Relaxed structures from a DFT study of these cases:
- an O vacancy with added H near the interface of amorphous HfO2 on amorphous In3GaZn2O8
- an O vacancy near the interface of amorphous HfO2 on amorphous In3GaZn2O8

They can include metastable forms and reference structures, such as a clean host or a free molecule. Learned potentials proposed many of the starting structures, and made any amorphous part.

A periodic cell (Ga10HHf40In30O159Zn20, charge +3), relaxed in r2SCAN:
260
Lattice="11 0 0 0 11 0 0 0 26.6804" pbc="T T T"
In 1.71 9.205 0.2
O 4.376 5.667 0.286
O 3.498 8.281 0.618
O 4.247 0.211 0.654
Ga 0.901 4.151 0.742
O 10.477 5.505 0.916
In 9.696 2.025 0.999
O 0.255 7.862 1.101
Zn 4.905 1.959 1.155
O 6.933 10.046 1.276
O 7.056 5.248 1.378
Zn 6.737 7.18 1.528
In 9.838 9.442 1.727
H 7.308 9.306 1.79
O 0.823 10.331 1.787
O 1.929 5.152 1.947
O 0.572 2.726 1.968
In 3.642 6.551 2.003
In 4.663 9.643 2.004
O 8.566 7.695 2.158
O 9.152 0.396 2.279
In 1.799 1.071 2.423
In 8.872 5.35 2.37
Ga 0.695 6.522 2.392
O 6.424 2.323 2.455
Zn 5.925 4.16 2.49
O 3.533 2.26 2.603
Zn 7.202 0.517 2.656
O 9.124 3.26 2.738
O 5.277 7.727 2.746
O 2.098 7.445 3.157
O 3.058 10.487 3.2
Zn 3.029 3.946 3.381
O 4.604 5.127 3.418
O 5.691 10.732 3.623
O 10.484 5.971 3.657
In 1.525 9.25 3.846
O 10.332 9.231 3.87
Zn 4.242 0.953 4.003
Zn 7.756 2.641 4.007
In 10.962 3.559 4.043
O 7.802 5.642 4.216
O 0.629 1.356 4.28
In 9.887 0.203 4.533
In 9.08 7.522 4.5
In 5.639 6.65 4.7
O 7.936 0.755 4.804
O 1.813 4.096 4.805
O 7.132 8.146 4.899
In 6.527 9.973 5.429
O 3.416 1.42 5.607
O 9.673 3.67 5.617
O 6.969 3.153 5.684
O 3.726 6.987 5.674
Ga 7.985 4.744 5.881
O 1.781 9.328 5.88
In 1.472 1.144 6.314
In 2.551 5.335 6.319
O 6.231 5.566 6.37
O 9.778 7.962 6.435
O 4.669 9.766 6.425
O 10.583 0.081 6.511
Ga 3.3 8.508 6.629
Zn 5.425 3.624 6.921
Ga 4.187 0.465 7.026
In 7.575 1.507 6.957
Zn 0.175 9.17 6.992
O 7.487 10.438 7.193
O 5.529 1.614 7.433
O 8.753 5.341 7.459
O 0.916 5.587 7.495
O 3.767 4.284 7.554
In 10.512 4.01 7.679
O 0.795 2.296 7.941
Ga 9.085 7.099 7.881
O 2.645 0.315 7.97
O 9.042 2.368 8.068
Zn 6.311 6.099 8.195
O 2.831 8.085 8.347
In 10.238 0.605 8.579
O 7.485 7.614 8.704
O 6.296 4.108 8.797
O 0.42 9.781 8.843
Zn 1.405 6.748 9.021
In 6.984 9.711 9.088
O 10.341 7.073 9.244
Zn 2.072 1.968 9.394
Zn 5.407 1.353 9.479
In 4.288 4.475 9.613
In 2.546 9.799 9.569
O 4.952 10.416 9.572
O 7.274 1.253 9.687
O 8.999 10.065 9.734
In 7.983 3.402 9.761
O 10.02 4.27 9.796
O 5.258 6.438 9.847
O 3.947 2.452 9.892
O 2.618 5.683 10.248
Ga 10.446 8.822 10.258
O 10.403 1.228 10.524
O 1.266 8.055 10.707
O 2.28 0.47 10.773
Ga 9.778 5.939 10.759
In 6.991 7.093 11.009
In 3.754 7.219 11.108
O 1.634 2.981 11.203
O 7.983 5.285 11.15
O 6.605 9.109 11.157
In 8.489 0.602 11.251
O 9.139 7.684 11.333
In 10.586 3.061 11.588
O 3.504 9.174 11.597
Ga 5.115 10.142 11.554
Zn 0.721 0.401 11.849
O 8.48 2.719 11.768
In 3.546 1.925 11.945
O 4.054 4.095 12.069
In 2.022 4.813 12.106
O 10.771 9.718 12.091
O 5.425 0.894 12.221
O 10.858 5.275 12.164
O 5.385 6.785 12.553
In 1.333 8.383 12.791
Zn 8.052 4.25 12.883
O 8.034 10.705 13.02
In 9.116 8.815 13.11
O 10.818 1.532 13.161
Ga 4.996 5.11 13.243
O 2.588 6.623 13.188
O 2.633 1.013 13.611
O 5.19 9.852 13.671
O 6.405 4.097 13.78
O 10.706 7.537 13.884
O 1.228 3.952 13.953
Zn 5.864 8.055 14.008
O 7.716 7.706 14.07
Hf 6.379 0.385 14.203
Hf 10.98 5.618 14.349
O 9.201 4.624 14.389
Zn 3.384 10.371 14.362
Zn 9.799 0.724 14.665
Hf 1.191 2.057 14.678
O 2.234 8.783 14.706
O 4.343 5.286 14.993
O 5.227 1.918 15.072
Hf 3.179 6.981 15.31
O 8.127 0.335 15.392
O 0.529 10.984 15.391
Zn 8.297 6.705 15.541
O 10.421 2.42 15.666
Hf 5.846 3.875 15.736
O 4.915 7.983 15.71
O 1.513 5.931 15.795
O 2.493 2.357 16.224
O 5.872 10.726 16.178
O 7.516 2.754 16.34
O 10.019 5.944 16.25
Hf 9.248 3.867 16.379
O 7.024 5.387 16.377
O 3.17 10.665 16.362
Hf 1.359 9.736 16.639
Hf 4.376 1.192 16.798
O 7.684 7.904 17.057
Hf 5.889 8.924 17.25
Hf 7.867 0.873 17.288
O 2.562 7.78 17.3
O 10.866 8.247 17.326
O 4.695 3.408 17.355
O 0.183 4.087 17.561
Hf 0.654 6.357 17.596
O 9.606 10.633 17.659
Hf 2.044 3.256 17.914
O 8.683 4.59 18.208
O 5.983 1.25 18.259
O 9.249 1.996 18.314
Hf 7.114 5.958 18.345
Hf 9.125 8.761 18.307
O 5.349 7.266 18.382
O 7.323 10.033 18.484
O 1.396 10.579 18.513
O 3.399 1.82 18.667
O 2.241 5.154 18.681
O 4.67 9.754 18.762
O 0.882 2.072 19.09
Hf 3.559 8.026 19.151
Hf 10.518 0.476 19.289
Hf 5.241 2.933 19.372
Hf 10.119 3.614 19.377
O 6.153 4.679 19.448
O 10.735 5.84 19.486
O 8.398 7.122 19.453
O 1.524 7.688 19.753
Hf 2.639 0.502 20.048
O 10.17 9.322 19.962
Hf 6.26 10.941 20.106
O 6.828 2.145 20.451
Hf 1.593 5.737 20.578
O 3.728 6.579 20.575
O 4.583 0.987 20.738
O 8.798 4.434 20.726
O 9.889 1.926 20.752
O 3.003 9.552 20.776
O 0.767 0.08 21.003
O 0.579 3.97 20.988
O 8.04 10.813 21.004
O 4.313 3.631 21.074
Hf 9.385 6.305 21.088
Hf 0.81 8.998 21.209
O 2.362 1.852 21.636
O 5.904 9.536 21.638
Hf 7.524 3.366 21.811
O 0.18 6.957 21.893
Hf 0.415 2.127 22.006
O 8.06 7.535 22.003
Hf 4.456 5.443 22.1
O 6.483 5.055 22.332
Hf 8.06 9.493 22.424
O 2.355 5.596 22.468
Hf 4.117 2.131 22.605
Hf 4.141 9.152 22.625
O 10.116 9.373 22.788
O 2.079 8.557 22.891
O 8.973 5.372 23.06
O 4.184 0.089 23.198
O 6.191 2.211 23.162
O 4.898 7.232 23.202
O 8.764 2.683 23.307
O 0.437 0.715 23.637
O 4.11 4.024 23.563
Hf 7.3 6.438 23.677
Hf 1.429 6.829 23.734
O 0.379 3.234 23.777
O 7.194 8.478 24.147
O 8.431 10.821 24.234
Hf 7.43 1.653 24.557
O 3.171 1.927 24.58
Hf 9.696 4.158 24.551
Hf 10.479 10.242 24.581
O 4.14 9.16 24.791
O 0.022 5.83 24.86
O 5.864 5.656 24.963
O 2.867 6.253 25.007
Hf 1.083 1.896 25.227
O 0.471 8.422 25.18
Hf 3.973 0.143 25.276
O 6.176 0.267 25.444
Hf 3.864 4.211 25.534
O 8.488 6.025 25.474
Hf 4.585 7.253 25.496
O 1.963 10.94 25.739
O 8.15 3.087 25.798
Hf 7.235 9.554 25.81
O 10.449 0.732 26.101
O 10.692 3.268 26.221
Hf 10.11 7.029 26.18
O 5.319 3.078 26.315
O 2.205 3.423 26.334
Zn 6.809 4.519 26.281
O 9.184 9.063 26.272
O 6.186 8.026 26.56

A periodic cell (Ga10HHf40In30O159Zn20, charge +3), relaxed in r2SCAN:
260
Lattice="11 0 0 0 11 0 0 0 26.6804" pbc="T T T"
O 7.942 2.129 0.056
In 1.779 9.215 0.128
O 4.503 5.506 0.241
O 3.578 8.238 0.543
O 4.017 0.23 0.624
Ga 0.94 4.148 0.679
H 7.333 2.369 0.8
O 10.583 5.482 0.941
Zn 4.884 1.91 1.052
In 9.798 1.932 1.052
O 0.423 7.846 1.077
O 6.803 9.875 1.212
O 7.086 5.326 1.598
O 8.865 7.52 1.698
In 9.924 9.413 1.739
Zn 6.966 7.765 1.789
O 0.913 10.296 1.782
O 0.661 2.693 1.888
O 2.044 5.112 1.895
In 3.783 6.511 1.934
In 4.699 9.683 1.959
O 9.201 0.299 2.348
O 6.493 2.274 2.267
In 1.905 1.047 2.365
In 8.965 5.339 2.39
Ga 0.821 6.484 2.364
Zn 7.238 0.328 2.451
Zn 5.944 4.101 2.477
O 3.625 2.283 2.566
O 9.209 3.23 2.806
O 5.296 7.762 2.772
O 2.237 7.4 3.124
O 3.135 10.49 3.224
Zn 3.065 3.966 3.337
O 4.673 5.113 3.427
O 5.764 10.793 3.602
O 10.616 5.978 3.661
In 1.631 9.196 3.82
Zn 7.764 2.512 3.932
O 10.416 9.149 3.869
Zn 4.315 0.98 3.989
In 0.016 3.524 4.054
O 0.692 1.345 4.242
O 7.994 5.707 4.282
In 9.966 0.148 4.527
O 7.311 8.216 4.612
In 5.757 6.654 4.657
In 9.281 7.448 4.652
O 8.03 0.743 4.847
O 1.879 4.056 4.798
In 6.629 9.962 5.364
O 3.488 1.443 5.59
O 7.04 3.154 5.617
O 9.791 3.698 5.676
O 3.851 6.972 5.687
Ga 8.093 4.712 5.882
O 1.862 9.243 5.86
In 1.542 1.202 6.29
In 2.63 5.333 6.28
O 6.337 5.588 6.342
O 4.759 9.759 6.38
O 10.689 0.082 6.504
O 9.853 8.015 6.541
Ga 3.401 8.491 6.626
In 7.646 1.49 6.924
Zn 5.504 3.626 6.882
Ga 4.263 0.456 6.986
Zn 0.308 9.192 7.023
O 7.531 10.41 7.17
O 5.6 1.615 7.406
O 3.845 4.284 7.521
O 8.818 5.356 7.478
O 1.001 5.606 7.469
In 10.591 4.033 7.698
O 2.716 0.316 7.929
O 0.859 2.308 7.947
Ga 9.136 7.105 7.943
O 9.093 2.362 8.06
Zn 6.367 6.098 8.178
O 2.916 8.102 8.36
In 10.307 0.615 8.575
O 7.525 7.624 8.72
O 6.35 4.107 8.77
O 0.504 9.801 8.871
Zn 1.468 6.76 8.998
In 7.043 9.74 9.081
O 10.421 7.076 9.27
Zn 2.118 1.986 9.405
Zn 5.448 1.371 9.451
In 4.334 4.481 9.586
In 2.631 9.84 9.559
O 4.994 10.429 9.563
O 7.314 1.229 9.676
In 8.037 3.401 9.732
O 9.066 10.074 9.719
O 10.07 4.276 9.801
O 5.297 6.443 9.82
O 3.992 2.464 9.89
O 2.655 5.676 10.231
Ga 10.512 8.838 10.267
O 10.452 1.24 10.526
O 1.353 8.059 10.72
O 2.326 0.491 10.779
Ga 9.814 5.95 10.762
In 7.018 7.117 11.006
In 3.764 7.257 11.03
O 8.012 5.307 11.12
In 8.54 0.611 11.244
O 1.662 2.99 11.205
O 6.67 9.145 11.158
O 9.179 7.702 11.322
Ga 5.174 10.173 11.545
In 10.62 3.067 11.61
O 3.575 9.197 11.605
O 8.513 2.734 11.742
Zn 0.764 0.417 11.863
In 3.581 1.945 11.959
O 4.071 4.104 12.061
In 2.049 4.823 12.104
O 10.81 9.726 12.083
O 5.456 0.917 12.225
O 10.889 5.294 12.161
O 5.371 6.811 12.517
Zn 8.06 4.27 12.839
In 1.351 8.381 12.8
O 8.076 10.754 13.032
In 9.126 8.838 13.096
O 10.814 1.519 13.18
Ga 5.017 5.135 13.211
O 2.56 6.609 13.221
O 2.624 1.05 13.621
O 6.416 4.096 13.729
O 5.241 9.893 13.695
O 1.204 3.94 13.945
O 10.704 7.56 13.887
O 7.706 7.69 13.991
Zn 5.855 8.068 13.986
Hf 6.412 0.413 14.228
Hf 10.984 5.633 14.33
Zn 3.409 10.395 14.332
O 9.195 4.66 14.353
Zn 9.799 0.707 14.693
Hf 1.171 2.055 14.71
O 2.253 8.794 14.701
O 5.178 1.934 15.038
O 4.354 5.285 14.966
Hf 3.168 6.957 15.302
O 8.165 0.21 15.445
O 0.535 0.022 15.462
Zn 8.267 6.736 15.504
O 10.353 2.435 15.685
Hf 5.837 3.869 15.686
O 4.891 8.008 15.675
O 1.481 5.91 15.794
O 9.986 5.968 16.245
O 5.89 10.816 16.218
O 2.385 2.401 16.323
O 7.513 2.705 16.282
Hf 9.18 3.919 16.33
O 7.016 5.388 16.324
O 3.211 10.697 16.302
Hf 1.422 9.712 16.636
Hf 4.34 1.261 16.802
O 7.645 7.955 16.99
Hf 5.855 8.961 17.228
Hf 7.805 0.852 17.303
O 4.787 3.377 17.328
O 2.529 7.746 17.262
O 10.843 8.274 17.298
O 10.972 4.032 17.625
Hf 0.603 6.367 17.578
O 9.586 10.704 17.912
Hf 1.756 3.136 18.047
O 8.526 4.561 18.184
O 5.936 1.271 18.297
Hf 6.987 5.987 18.311
O 5.27 7.324 18.321
Hf 9.102 8.751 18.263
O 7.281 10.035 18.472
O 1.772 10.281 18.523
O 3.297 1.869 18.69
O 8.929 1.95 18.658
O 2.106 5.052 18.663
O 4.708 9.796 18.813
Hf 3.461 8.135 19.117
O 0.612 1.933 19.283
Hf 5.186 2.988 19.366
Hf 9.886 3.642 19.418
O 10.64 5.903 19.447
O 8.274 7.143 19.377
O 5.958 4.804 19.458
O 1.461 7.686 19.719
Hf 9.886 0.416 19.806
Hf 2.511 0.472 19.993
O 10.041 9.149 20.046
Hf 6.179 10.974 20.073
O 6.724 2.213 20.535
Hf 1.547 5.759 20.548
O 3.673 6.626 20.481
O 4.503 0.966 20.69
O 8.623 4.557 20.725
O 2.959 9.552 20.81
O 0.482 4.025 20.925
O 8.139 10.857 20.902
O 0.577 0.045 20.992
O 4.133 3.633 20.992
Hf 9.329 6.408 21.015
O 9.547 2.148 21.175
Hf 0.758 8.969 21.212
O 2.296 1.796 21.633
O 5.947 9.658 21.681
Hf 7.625 3.247 21.94
Hf 4.476 5.435 21.948
O 0.159 6.976 21.892
Hf 0.414 2.234 21.98
O 7.973 7.608 21.951
O 6.493 4.978 22.297
O 2.366 5.635 22.414
Hf 4.088 2.118 22.522
Hf 7.989 9.544 22.49
Hf 4.106 9.149 22.575
O 10.024 9.425 22.82
O 2.04 8.571 22.889
O 9.039 5.491 23
O 4.088 0.071 23.135
O 6.127 2.106 23.134
O 4.91 7.233 23.086
O 4.117 4.038 23.456
O 0.262 0.845 23.617
Hf 7.284 6.422 23.565
O 0.392 3.362 23.686
Hf 1.444 6.846 23.723
O 8.422 2.969 23.925
O 7.201 8.439 24.157
O 8.316 10.873 24.347
O 3.115 1.945 24.486
Hf 9.827 4.365 24.527
Hf 10.389 10.298 24.632
O 4.061 9.12 24.722
O 5.822 5.63 24.835
Hf 7.03 1.733 24.869
O 0.071 5.948 24.945
O 2.903 6.23 24.98
Hf 3.882 0.146 25.183
Hf 1.037 1.916 25.173
O 0.435 8.472 25.189
O 5.99 0.065 25.398
Hf 3.975 4.129 25.419
Hf 4.563 7.271 25.408
O 8.514 5.96 25.484
O 1.907 10.9 25.574
Hf 7.22 9.517 25.876
O 5.399 2.726 25.96
O 10.6 3.29 26.15
O 10.598 0.71 26.173
O 2.212 3.476 26.21
Hf 10.101 7.13 26.303
O 9.222 9.144 26.259
Zn 6.765 5.639 26.496
O 6.279 7.782 26.508

A periodic cell (Ga10HHf40In30O159Zn20, charge +3), relaxed in r2SCAN:
260
Lattice="11 0 0 0 11 0 0 0 26.6804" pbc="T T T"
In 1.662 9.25 0.23
O 4.358 5.712 0.28
H 5.679 0.133 0.498
O 4.729 0.192 0.711
O 3.451 8.296 0.666
Ga 0.908 4.144 0.758
In 9.603 2.066 0.959
O 10.527 5.454 0.967
O 7.47 10.255 1.046
O 0.313 7.831 1.08
Zn 4.847 2.187 1.212
O 7.003 5.25 1.412
Zn 6.783 7.245 1.436
O 8.721 7.478 1.535
In 9.556 9.525 1.67
O 0.652 10.271 1.838
O 0.516 2.728 1.957
O 1.942 5.104 2.009
In 3.633 6.484 2.041
In 4.612 9.479 2.076
In 1.675 1.035 2.335
O 9.227 0.552 2.426
In 8.865 5.38 2.351
Ga 0.697 6.509 2.384
Zn 7.207 0.466 2.542
O 3.438 2.204 2.535
O 6.351 2.297 2.549
Zn 6.001 4.183 2.623
O 9.074 3.304 2.747
O 5.325 7.617 2.739
O 2.996 10.459 3.049
O 2.101 7.428 3.183
Zn 3.011 3.873 3.42
O 4.579 5.066 3.481
O 5.703 10.648 3.515
O 10.47 6.026 3.673
In 1.393 9.243 3.734
O 10.15 9.173 3.812
Zn 4.222 0.878 3.891
Zn 7.755 2.565 4.017
In 10.935 3.52 4.015
O 7.817 5.655 4.224
O 0.627 1.329 4.263
In 9.863 0.182 4.534
In 5.681 6.635 4.703
In 9.16 7.453 4.675
O 1.784 4.025 4.841
O 7.201 8.152 4.795
O 7.896 0.72 4.863
In 6.563 9.96 5.378
O 3.438 1.396 5.507
O 9.69 3.665 5.621
O 3.754 6.967 5.649
O 6.985 3.144 5.698
O 1.757 9.315 5.762
Ga 8.007 4.717 5.882
In 1.486 1.186 6.265
In 2.561 5.325 6.295
O 4.665 9.759 6.313
O 6.268 5.575 6.38
O 10.601 0.087 6.501
O 9.82 8.004 6.542
Ga 3.28 8.514 6.531
Ga 4.195 0.455 6.936
Zn 5.441 3.62 6.912
In 7.568 1.474 6.986
Zn 0.257 9.203 7.011
O 7.443 10.398 7.199
O 5.514 1.603 7.418
O 8.794 5.358 7.438
O 3.785 4.286 7.539
O 0.936 5.585 7.485
In 10.531 4.01 7.677
O 2.663 0.309 7.901
O 0.814 2.296 7.928
Ga 9.108 7.094 7.945
O 9.048 2.364 8.067
Zn 6.315 6.098 8.206
O 2.793 8.117 8.256
In 10.264 0.611 8.57
O 7.498 7.594 8.739
O 6.307 4.109 8.795
O 0.452 9.802 8.861
Zn 1.432 6.753 9.004
In 6.992 9.696 9.099
O 10.379 7.062 9.28
Zn 5.388 1.323 9.449
Zn 2.089 1.968 9.377
In 2.593 9.804 9.538
In 4.294 4.477 9.604
O 4.938 10.391 9.579
O 7.264 1.233 9.668
O 9.016 10.056 9.726
In 7.989 3.395 9.76
O 10.023 4.269 9.795
O 3.956 2.454 9.884
O 5.257 6.444 9.854
O 2.627 5.682 10.244
Ga 10.477 8.828 10.265
O 10.407 1.225 10.52
O 2.297 0.471 10.747
O 1.31 8.061 10.701
Ga 9.789 5.936 10.778
In 7 7.09 11.025
In 3.755 7.213 11.133
In 8.491 0.592 11.236
O 1.64 2.975 11.196
O 7.992 5.282 11.159
O 6.617 9.112 11.164
O 9.15 7.685 11.34
In 10.591 3.055 11.584
O 3.514 9.173 11.616
Ga 5.123 10.137 11.566
Zn 0.739 0.404 11.834
O 8.48 2.709 11.761
In 3.557 1.923 11.937
O 4.061 4.093 12.069
In 2.027 4.805 12.104
O 10.792 9.717 12.087
O 5.434 0.893 12.22
O 10.867 5.264 12.171
O 5.394 6.782 12.562
In 1.353 8.388 12.789
Zn 8.066 4.241 12.887
O 8.052 10.71 13.018
In 9.133 8.818 13.112
O 10.832 1.532 13.156
Ga 5.004 5.103 13.245
O 2.595 6.617 13.19
O 2.641 1.011 13.604
O 5.206 9.853 13.677
O 6.417 4.095 13.779
O 10.724 7.535 13.881
O 1.24 3.952 13.957
Zn 5.877 8.055 14.015
O 7.729 7.705 14.065
Hf 6.39 0.39 14.204
O 9.21 4.628 14.395
Hf 10.993 5.618 14.358
Zn 3.395 10.371 14.365
Zn 9.804 0.732 14.659
Hf 1.2 2.055 14.678
O 2.245 8.783 14.708
O 4.355 5.285 14.996
O 5.237 1.923 15.072
Hf 3.184 6.978 15.313
O 8.134 0.339 15.392
O 0.535 10.988 15.388
Zn 8.307 6.703 15.539
O 10.43 2.425 15.671
Hf 5.861 3.876 15.738
O 4.919 7.983 15.71
O 1.52 5.926 15.81
O 2.502 2.369 16.225
O 5.876 10.731 16.178
O 7.529 2.755 16.344
O 10.027 5.946 16.259
Hf 9.258 3.874 16.391
O 7.04 5.385 16.383
O 3.174 10.672 16.364
Hf 1.361 9.74 16.64
Hf 4.38 1.201 16.797
O 7.684 7.909 17.046
Hf 5.893 8.926 17.247
Hf 7.871 0.875 17.291
O 2.569 7.783 17.297
O 10.872 8.251 17.319
O 4.72 3.415 17.36
O 0.173 4.085 17.576
Hf 0.66 6.363 17.614
O 9.611 10.644 17.656
Hf 2.029 3.257 17.918
O 8.684 4.584 18.225
O 5.982 1.254 18.261
Hf 9.124 8.767 18.291
O 9.237 1.991 18.351
Hf 7.12 5.957 18.352
O 5.352 7.263 18.382
O 7.324 10.037 18.475
O 1.394 10.575 18.517
O 3.397 1.831 18.663
O 2.243 5.147 18.692
O 4.679 9.752 18.764
O 0.875 2.062 19.091
Hf 3.56 8.024 19.146
Hf 10.504 0.476 19.309
Hf 5.239 2.938 19.374
Hf 10.116 3.611 19.404
O 8.407 7.128 19.437
O 6.178 4.676 19.478
O 10.735 5.827 19.5
O 1.517 7.676 19.728
O 10.168 9.33 19.944
Hf 2.63 0.51 20.037
Hf 6.249 10.944 20.098
O 6.823 2.143 20.455
Hf 1.587 5.733 20.595
O 3.723 6.593 20.584
O 4.578 1.001 20.73
O 9.898 1.923 20.795
O 8.803 4.438 20.758
O 2.997 9.55 20.752
O 0.769 0.078 21.015
O 0.595 3.955 20.998
O 8.028 10.793 20.989
O 4.319 3.662 21.081
Hf 9.381 6.321 21.097
Hf 0.801 8.992 21.182
O 2.365 1.87 21.609
O 5.879 9.552 21.654
Hf 7.482 3.392 21.807
O 0.177 6.968 21.885
Hf 0.438 2.121 22.037
O 8.01 7.53 21.977
Hf 4.44 5.482 22.125
O 6.473 5.082 22.364
Hf 7.997 9.476 22.419
O 2.341 5.625 22.49
Hf 4.109 2.164 22.59
Hf 4.086 9.152 22.608
O 10.072 9.366 22.76
O 2.047 8.568 22.855
O 9.026 5.444 23.069
O 4.131 0.095 23.174
O 6.167 2.227 23.157
O 4.838 7.273 23.221
O 8.703 2.782 23.357
O 4.107 4.053 23.572
O 0.565 0.655 23.706
Hf 7.331 6.433 23.701
O 0.367 3.219 23.785
Hf 1.398 6.866 23.767
O 7.208 8.434 24.175
O 8.4 10.86 24.205
O 3.154 1.927 24.529
Hf 10.435 10.206 24.549
Hf 7.426 1.675 24.553
Hf 9.72 4.211 24.588
O 3.98 9.193 24.791
O 10.996 5.895 24.911
O 5.863 5.726 25
O 2.854 6.282 25.014
Hf 4 0.179 25.206
O 0.566 8.512 25.178
O 6.119 0.258 25.324
Hf 1.089 1.887 25.279
Hf 3.852 4.274 25.533
O 8.477 5.863 25.521
Hf 4.556 7.308 25.506
Hf 7.284 9.61 25.827
O 8.15 2.964 25.94
O 10.496 0.691 26.106
O 9.263 9.04 26.068
O 2.202 0.197 26.217
O 10.7 3.263 26.212
O 5.304 3.095 26.288
O 2.218 3.452 26.333
Zn 6.838 4.536 26.304
Hf 10.047 7.068 26.307
O 6.047 8.24 26.621
